Relaxed structures from a DFT study of gaseous HfCl3(NHtBu); name: (tert-butylamido)trichlorohafnium

They can include metastable forms and fragments. An ion may have rearranged or come apart. Learned potentials proposed many of the starting structures.

The neutral form of HfCl3(NHtBu) (4 C, 3 Cl, 10 H, 1 Hf and 1 N atoms, singlet), relaxed in ωB97X-D3(BJ):
19
pbc="F F F"
Hf -0.066 -0.849 2.414
Cl -2.314 -1.529 2.419
Cl 1.356 -2.708 2.215
Cl 0.425 0.348 4.355
C -1.133 1.145 -0.964
C 0.059 0.294 -0.508
C 1.339 0.725 -1.234
C -0.221 -1.188 -0.776
N 0.245 0.458 0.946
H -1.295 1.048 -2.049
H -2.05 0.831 -0.442
H -0.958 2.21 -0.74
H 1.232 0.601 -2.324
H 1.561 1.786 -1.035
H 2.196 0.124 -0.895
H -1.119 -1.529 -0.231
H 0.638 -1.813 -0.485
H -0.414 -1.362 -1.845
H 0.519 1.407 1.181

The cation of HfCl3(NHtBu) (4 C, 3 Cl, 10 H, 1 Hf and 1 N atoms, charge +1, doublet), relaxed in ωB97X-D3(BJ):
19
pbc="F F F"
Hf 0.441 -1.468 2.183
Cl -1.746 -2.147 2.314
Cl 1.902 -3.011 1.33
Cl 1.186 -0.582 4.151
C -1.429 1.038 -0.332
C -0.011 0.388 -0.454
C 0.91 1.292 -1.292
C -0.111 -1.03 -1.016
N 0.466 0.33 0.904
H -1.829 1.117 -1.354
H -2.107 0.412 0.267
H -1.375 2.046 0.103
H 0.508 1.36 -2.313
H 0.961 2.31 -0.876
H 1.925 0.873 -1.346
H -0.755 -1.675 -0.39
H 0.883 -1.49 -1.121
H -0.577 -1.012 -2.011
H 0.756 1.248 1.253

The anion of HfCl3(NHtBu) (4 C, 3 Cl, 10 H, 1 Hf and 1 N atoms, charge -1, doublet), relaxed in ωB97X-D3(BJ):
19
pbc="F F F"
Hf 0.106 -0.949 2.504
Cl -1.29 -2.794 3.303
Cl 1.917 -2.372 1.692
Cl -0.616 0.747 4.117
C -0.904 1.432 -1.058
C -0.002 0.317 -0.504
C 1.415 0.456 -1.093
C -0.582 -1.047 -0.901
N 0.05 0.397 0.951
H -0.969 1.392 -2.16
H -1.919 1.34 -0.64
H -0.508 2.423 -0.777
H 1.41 0.384 -2.196
H 1.85 1.43 -0.812
H 2.062 -0.336 -0.685
H -1.593 -1.171 -0.48
H 0.051 -1.863 -0.518
H -0.641 -1.147 -1.998
H 0.163 1.36 1.257

The neutral form of HfCl2(NHtBu) (4 C, 2 Cl, 10 H, 1 Hf and 1 N atoms, doublet), relaxed in ωB97X-D3(BJ):
18
pbc="F F F"
Hf 2.587 -0.2 -0.963
Cl 3.367 2.022 -0.864
Cl 3.857 -2.027 -1.704
C -0.751 -0.597 1.541
C -0.425 -0.06 0.141
C -0.083 1.43 0.219
C -1.618 -0.276 -0.8
N 0.753 -0.762 -0.391
H -1.63 -0.085 1.966
H 0.103 -0.448 2.219
H -0.973 -1.676 1.502
H 0.777 1.604 0.887
H -0.932 2.009 0.611
H 0.164 1.831 -0.779
H -2.515 0.242 -0.425
H -1.857 -1.349 -0.885
H -1.388 0.105 -1.807
H 0.566 -1.761 -0.469

The cation of HfCl2(NHtBu) (4 C, 2 Cl, 10 H, 1 Hf and 1 N atoms, charge +1, singlet), relaxed in ωB97X-D3(BJ):
18
pbc="F F F"
Hf 2.081 0.166 -0.861
Cl 2.4 0.815 -3.045
Cl 3.948 -0.498 0.305
C -0.675 -0.798 1.466
C -0.372 -0.181 0.099
C 0.3 1.22 0.342
C -1.636 0.043 -0.735
N 0.585 -1.049 -0.648
H -1.384 -0.177 2.035
H 0.244 -0.929 2.058
H -1.132 -1.79 1.328
H 1.194 1.205 1.021
H -0.396 1.863 0.898
H 0.484 1.828 -0.583
H -2.359 0.678 -0.201
H -2.12 -0.925 -0.935
H -1.398 0.507 -1.705
H 0.236 -1.978 -0.838

The anion of HfCl2(NHtBu) (4 C, 2 Cl, 10 H, 1 Hf and 1 N atoms, charge -1, singlet), relaxed in ωB97X-D3(BJ):
18
pbc="F F F"
Hf 2.354 -1.715 0.216
Cl 1.94 -4.067 -0.118
Cl 4.171 -0.9 1.576
C -0.821 0.013 1.331
C -0.34 0.291 -0.098
C -0.117 1.803 -0.276
C -1.407 -0.191 -1.098
N 0.904 -0.427 -0.312
H -1.77 0.54 1.537
H -0.063 0.343 2.058
H -0.971 -1.068 1.478
H 0.65 2.155 0.431
H -1.048 2.373 -0.106
H 0.238 2.023 -1.298
H -2.369 0.33 -0.95
H -1.567 -1.275 -0.981
H -1.073 -0.01 -2.134
H 1.287 -0.219 -1.256
